Relaxed structures from a DFT study of these cases:
- a top Hf atom (originally bonded to 5 F and 1 O) carrying 1 hfac (the surface has 1 F fewer) on amorphous HfO2 with 6.7 F per nm²
- the reaction Hf(hfac)* + 3 F* → Hf vacancy + HfF3(hfac)(g) at a top Hf atom (originally bonded to 5 F and 1 O) on amorphous HfO2 with 6.7 F per nm²
- the reaction Hf* + 4 F* → Hf vacancy + HfF4(g) at a top Hf atom (originally bonded to 5 F and 1 O) on amorphous HfO2 with 6.7 F per nm²
- the reaction Hf* + 4 F* + Hhfac(g) → Hf vacancy + HfF3(hfac)(g) + HF(g) at a top Hf atom (originally bonded to 5 F and 1 O) on amorphous HfO2 with 6.7 F per nm²
- the reaction Hf* + F* + Hhfac(g) → Hf(hfac)* + HF(g) at a top Hf atom (originally bonded to 5 F and 1 O) on amorphous HfO2 with 6.7 F per nm²

They can include metastable forms and reference structures, such as a clean host or a free molecule. Learned potentials proposed many of the starting structures, and made any amorphous part.

A slab (C5F13H7Hf28O57), relaxed in r2SCAN+rVV10 with the first 49 atoms held:
110
Lattice="11.0452 0 0 -0.3012 10.8186 0 0 0 32.5" pbc="T T F"
H 3.936 6.808 6
O 4.147 7.473 6.655
H 0.503 1.544 7.021
H 2.618 3.776 7.005
O 1.034 0.885 7.479
O 1.971 3.436 7.627
H 6.892 8.544 7.691
O 1.544 9.102 7.869
O 9.528 8.735 8.066
Hf 3.057 7.979 8.209
H 4.377 10.627 8.22
O 2.018 6.307 8.3
O 4.565 9.685 8.312
O 6.901 8.257 8.61
Hf -0.088 9.996 8.559
O 10.165 4.413 8.75
Hf 2.333 1.742 8.914
O 4.261 1.958 8.916
Hf 1.026 4.792 8.981
H 6.879 6.044 8.958
O 9.872 0.572 9.287
O 6.962 5.309 9.578
O 7.571 2.533 9.751
Hf 8.725 8.243 9.782
O 1.72 0.124 9.932
Hf 5.617 9.168 10.042
O 1.548 3.061 10.13
Hf 8.717 4.309 10.109
O 3.958 7.954 10.117
Hf 5.618 2.347 10.356
O 9.403 6.454 10.389
O 10.53 9.066 10.431
O 5.564 0.263 10.567
Hf 8.797 1.012 10.78
O 7.66 9.826 10.836
O 0.983 5.385 10.872
O 5.046 4.194 10.951
O 6.887 7.56 10.973
O 9.74 2.813 11.216
Hf 6.206 5.764 11.69
O 1.466 8.172 11.661
Hf 0.733 10.249 11.7
Hf -0.152 6.857 11.828
Hf 0.517 3.438 11.92
O 7.726 4.499 11.956
O 4.279 2.079 12.061
O 6.846 1.814 12.203
Hf 3.387 7.977 12.179
O 5.192 9.052 12.168
O 9.94 0.184 12.27
O 0.971 1.495 12.353
O 4.176 6.144 12.359
Hf 5.153 0.32 12.648
O 10.303 5.042 12.612
O 2.768 10.195 12.582
Hf 7.388 8.708 12.748
Hf 4.04 3.964 12.814
O 9.403 8.118 12.824
O 2.053 4.095 13.198
O 6.858 6.838 13.382
O 6.693 10.462 13.526
Hf 7.39 3.179 13.608
O 5.782 4.4 13.642
O 0.405 9.892 13.732
O 0.403 6.854 13.937
Hf 10.726 1.056 13.998
O 2.982 8.099 14.235
O 8.792 1.77 14.341
O -0.045 3.138 14.253
O 4.434 0.139 14.551
O 3.809 2.757 14.561
Hf 10.31 5.13 14.597
O 8.328 4.729 14.726
Hf 10.119 8.605 14.779
Hf 2.22 10.104 14.758
O 7.849 8.659 14.923
O 1.531 1.174 15.023
O 6.409 1.933 15.013
Hf 1.916 3.285 15.131
Hf 7.779 0.229 15.195
Hf 7.473 6.577 15.233
O 3.368 5.228 15.401
Hf 1.926 6.848 15.395
O 9.505 10.509 15.362
O 9.474 6.811 15.622
O 0.874 5.014 15.836
F 5.472 7.08 15.765
Hf 4.631 1.608 15.928
O 0.957 8.61 15.861
F 3.055 10.814 16.645
F 6.416 0.167 16.732
F 6.76 5.405 16.802
F 2.84 2.584 16.859
F 5.157 3.503 16.924
Hf 4.627 5.504 16.871
F 3.094 7.058 17.103
O 3.469 4.843 18.5
O 5.304 6.812 18.506
F 0.847 4.677 19.371
F 5.405 9.414 19.391
C 3.067 5.417 19.555
C 4.711 7.171 19.551
C 3.588 6.566 20.123
C 1.887 4.694 20.214
C 5.354 8.385 20.24
F 2.217 3.431 20.498
F 6.606 8.084 20.61
H 3.164 6.961 21.031
F 1.494 5.289 21.347
F 4.68 8.771 21.33

A slab (C5F13H7Hf28O57), relaxed in r2SCAN+rVV10 with the first 49 atoms held:
110
Lattice="11.0452 0 0 -0.3012 10.8186 0 0 0 32.5" pbc="T T F"
H 3.936 6.808 6
O 4.147 7.473 6.655
H 0.503 1.544 7.021
H 2.618 3.776 7.005
O 1.034 0.885 7.479
O 1.971 3.436 7.627
H 6.892 8.544 7.691
O 1.544 9.102 7.869
O 9.528 8.735 8.066
Hf 3.057 7.979 8.209
H 4.377 10.627 8.22
O 2.018 6.307 8.3
O 4.565 9.685 8.312
O 6.901 8.257 8.61
Hf -0.088 9.996 8.559
O 10.165 4.413 8.75
Hf 2.333 1.742 8.914
O 4.261 1.958 8.916
Hf 1.026 4.792 8.981
H 6.879 6.044 8.958
O 9.872 0.572 9.287
O 6.962 5.309 9.578
O 7.571 2.533 9.751
Hf 8.725 8.243 9.782
O 1.72 0.124 9.932
Hf 5.617 9.168 10.042
O 1.548 3.061 10.13
Hf 8.717 4.309 10.109
O 3.958 7.954 10.117
Hf 5.618 2.347 10.356
O 9.403 6.454 10.389
O 10.53 9.066 10.431
O 5.564 0.263 10.567
Hf 8.797 1.012 10.78
O 7.66 9.826 10.836
O 0.983 5.385 10.872
O 5.046 4.194 10.951
O 6.887 7.56 10.973
O 9.74 2.813 11.216
Hf 6.206 5.764 11.69
O 1.466 8.172 11.661
Hf 0.733 10.249 11.7
Hf -0.152 6.857 11.828
Hf 0.517 3.438 11.92
O 7.726 4.499 11.956
O 4.279 2.079 12.061
O 6.846 1.814 12.203
Hf 3.387 7.977 12.179
O 5.192 9.052 12.168
O 9.949 0.177 12.267
O 0.971 1.479 12.348
O 4.184 6.132 12.325
Hf 5.164 0.312 12.627
O 10.307 5.043 12.593
O 2.773 10.193 12.561
Hf 4.062 4.007 12.828
O 9.407 8.119 12.805
Hf 7.38 8.681 12.769
O 2.087 3.873 13.149
O 6.833 6.826 13.441
O 6.7 10.462 13.499
Hf 7.439 3.143 13.602
O 5.805 4.333 13.652
O 0.434 9.914 13.739
O 0.402 6.881 13.912
Hf 10.763 1.065 13.992
O -0.067 3.154 14.235
O 3.008 8.146 14.237
O 8.829 1.716 14.297
O 4.429 0.131 14.522
Hf 10.28 5.161 14.571
O 8.339 4.688 14.728
Hf 2.224 10.103 14.746
Hf 10.1 8.584 14.759
O 3.256 5.256 14.858
O 7.865 8.715 14.887
O 6.515 1.855 15.048
O 3.946 2.898 15.013
O 1.587 1.254 15.078
Hf 1.879 3.35 15.112
Hf 7.875 0.121 15.168
Hf 7.379 6.446 15.338
Hf 1.926 6.854 15.361
O 9.587 10.505 15.359
O 9.426 6.802 15.557
F 5.302 6.694 15.749
O 0.831 5.059 15.782
O 0.994 8.621 15.851
Hf 4.86 1.406 16.002
F 6.451 4.695 16.268
Hf 4.414 4.842 16.437
F 3.392 0.018 16.688
F 6.138 10.801 16.688
F 2.684 3.767 17.042
F 3.033 6.474 17.054
F 5.013 2.919 17.396
O 7.297 7.102 17.401
F 8.434 9.477 17.685
O 4.984 5.499 18.359
C 6.9 7.777 18.375
C 7.822 8.953 18.768
C 4.967 6.45 19.176
C 5.812 7.554 19.221
F 7.179 9.944 19.389
F 8.784 8.502 19.584
F 2.817 5.736 19.871
H 5.65 8.269 20.014
C 3.941 6.291 20.316
F 3.637 7.458 20.897
F 4.462 5.485 21.257

A slab (C5F13H7Hf28O57), relaxed in r2SCAN+rVV10 with the first 49 atoms held:
110
Lattice="11.0452 0 0 -0.3012 10.8186 0 0 0 32.5" pbc="T T F"
H 3.936 6.808 6
O 4.147 7.473 6.655
H 0.503 1.544 7.021
H 2.618 3.776 7.005
O 1.034 0.885 7.479
O 1.971 3.436 7.627
H 6.892 8.544 7.691
O 1.544 9.102 7.869
O 9.528 8.735 8.066
Hf 3.057 7.979 8.209
H 4.377 10.627 8.22
O 2.018 6.307 8.3
O 4.565 9.685 8.312
O 6.901 8.257 8.61
Hf -0.088 9.996 8.559
O 10.165 4.413 8.75
Hf 2.333 1.742 8.914
O 4.261 1.958 8.916
Hf 1.026 4.792 8.981
H 6.879 6.044 8.958
O 9.872 0.572 9.287
O 6.962 5.309 9.578
O 7.571 2.533 9.751
Hf 8.725 8.243 9.782
O 1.72 0.124 9.932
Hf 5.617 9.168 10.042
O 1.548 3.061 10.13
Hf 8.717 4.309 10.109
O 3.958 7.954 10.117
Hf 5.618 2.347 10.356
O 9.403 6.454 10.389
O 10.53 9.066 10.431
O 5.564 0.263 10.567
Hf 8.797 1.012 10.78
O 7.66 9.826 10.836
O 0.983 5.385 10.872
O 5.046 4.194 10.951
O 6.887 7.56 10.973
O 9.74 2.813 11.216
Hf 6.206 5.764 11.69
O 1.466 8.172 11.661
Hf 0.733 10.249 11.7
Hf -0.152 6.857 11.828
Hf 0.517 3.438 11.92
O 7.726 4.499 11.956
O 4.279 2.079 12.061
O 6.846 1.814 12.203
Hf 3.387 7.977 12.179
O 5.192 9.052 12.168
O 9.94 0.184 12.27
O 0.971 1.495 12.353
O 4.176 6.145 12.359
Hf 5.154 0.321 12.648
O 10.303 5.042 12.611
O 2.767 10.195 12.582
Hf 7.389 8.707 12.748
Hf 4.04 3.963 12.815
O 9.403 8.118 12.824
O 2.053 4.096 13.198
O 6.859 6.837 13.381
O 6.694 10.462 13.526
Hf 7.39 3.18 13.608
O 5.782 4.4 13.642
O 0.405 9.892 13.732
O 0.403 6.854 13.936
Hf 10.726 1.056 13.998
O 2.982 8.098 14.235
O 8.793 1.77 14.342
O -0.045 3.138 14.253
O 4.435 0.139 14.55
O 3.809 2.756 14.561
Hf 10.309 5.13 14.596
O 8.328 4.729 14.726
Hf 10.12 8.605 14.78
Hf 2.22 10.104 14.757
O 7.848 8.659 14.924
O 1.53 1.174 15.024
O 6.408 1.933 15.011
Hf 1.916 3.286 15.132
Hf 7.779 0.23 15.195
Hf 7.472 6.577 15.233
O 3.366 5.226 15.402
Hf 1.926 6.847 15.396
O 9.504 10.509 15.362
O 9.474 6.81 15.622
O 0.874 5.014 15.837
F 5.47 7.078 15.763
Hf 4.632 1.608 15.928
O 0.956 8.609 15.861
F 3.055 10.814 16.644
F 6.413 0.17 16.731
F 6.76 5.404 16.801
F 2.841 2.585 16.859
F 5.158 3.501 16.923
Hf 4.627 5.503 16.871
F 3.093 7.055 17.105
O 3.483 4.843 18.509
O 5.311 6.817 18.499
F 0.88 4.634 19.416
F 5.516 9.387 19.384
C 3.09 5.413 19.57
C 4.727 7.173 19.55
C 3.611 6.565 20.132
C 1.929 4.678 20.247
C 5.383 8.376 20.244
F 2.284 3.424 20.541
F 6.605 8.033 20.679
H 3.195 6.958 21.045
F 4.676 8.808 21.296
F 1.538 5.279 21.378

A slab (C5F13H7Hf28O57), relaxed in r2SCAN+rVV10 with the first 49 atoms held:
110
Lattice="11.0452 0 0 -0.3012 10.8186 0 0 0 32.5" pbc="T T F"
H 3.936 6.808 6
O 4.147 7.473 6.655
H 0.503 1.544 7.021
H 2.618 3.776 7.005
O 1.034 0.885 7.479
O 1.971 3.436 7.627
H 6.892 8.544 7.691
O 1.544 9.102 7.869
O 9.528 8.735 8.066
Hf 3.057 7.979 8.209
H 4.377 10.627 8.22
O 2.018 6.307 8.3
O 4.565 9.685 8.312
O 6.901 8.257 8.61
Hf -0.088 9.996 8.559
O 10.165 4.413 8.75
Hf 2.333 1.742 8.914
O 4.261 1.958 8.916
Hf 1.026 4.792 8.981
H 6.879 6.044 8.958
O 9.872 0.572 9.287
O 6.962 5.309 9.578
O 7.571 2.533 9.751
Hf 8.725 8.243 9.782
O 1.72 0.124 9.932
Hf 5.617 9.168 10.042
O 1.548 3.061 10.13
Hf 8.717 4.309 10.109
O 3.958 7.954 10.117
Hf 5.618 2.347 10.356
O 9.403 6.454 10.389
O 10.53 9.066 10.431
O 5.564 0.263 10.567
Hf 8.797 1.012 10.78
O 7.66 9.826 10.836
O 0.983 5.385 10.872
O 5.046 4.194 10.951
O 6.887 7.56 10.973
O 9.74 2.813 11.216
Hf 6.206 5.764 11.69
O 1.466 8.172 11.661
Hf 0.733 10.249 11.7
Hf -0.152 6.857 11.828
Hf 0.517 3.438 11.92
O 7.726 4.499 11.956
O 4.279 2.079 12.061
O 6.846 1.814 12.203
Hf 3.387 7.977 12.179
O 5.192 9.052 12.168
O 9.941 0.189 12.268
O 0.976 1.498 12.353
O 4.173 6.144 12.357
Hf 5.161 0.322 12.649
O 10.3 5.045 12.608
O 2.766 10.189 12.58
Hf 7.388 8.705 12.749
Hf 4.034 3.962 12.803
O 9.407 8.121 12.823
O 2.052 4.118 13.217
O 6.866 6.835 13.378
O 6.692 10.46 13.526
Hf 7.383 3.181 13.61
O 5.774 4.4 13.63
O 0.4 9.901 13.727
O 0.405 6.853 13.943
Hf 10.722 1.059 13.997
O -0.052 3.136 14.237
O 2.981 8.091 14.245
O 8.788 1.768 14.342
O 4.42 0.163 14.542
O 3.805 2.796 14.574
Hf 10.294 5.127 14.592
O 8.316 4.727 14.728
Hf 2.216 10.104 14.746
Hf 10.113 8.61 14.778
O 7.847 8.665 14.922
O 1.527 1.182 15.032
O 6.403 1.925 15
Hf 1.906 3.283 15.143
Hf 7.775 0.228 15.196
Hf 7.461 6.58 15.241
Hf 1.903 6.838 15.397
O 9.503 10.512 15.363
O 3.356 5.306 15.555
O 9.472 6.815 15.614
F 5.479 7.065 15.742
O 0.852 4.999 15.826
O 0.969 8.636 15.841
Hf 4.63 1.622 15.929
F 3.063 10.798 16.647
F 6.398 0.163 16.727
F 6.805 5.406 16.832
F 2.854 2.595 16.87
F 5.211 3.48 16.895
Hf 4.679 5.488 16.991
O 2.916 7.109 17.335
F 0.409 7.132 18.12
O 5.496 7.084 18.321
C 2.682 7.72 18.439
F 3.836 4.979 18.629
F 0.825 9.205 18.642
C 1.209 7.943 18.825
C 4.999 7.894 19.126
F 6.97 9.18 19.232
C 3.637 8.171 19.316
C 6.039 8.611 20.006
F 1.037 7.651 20.123
H 3.329 8.756 20.17
F 6.645 7.727 20.807
F 5.493 9.562 20.771
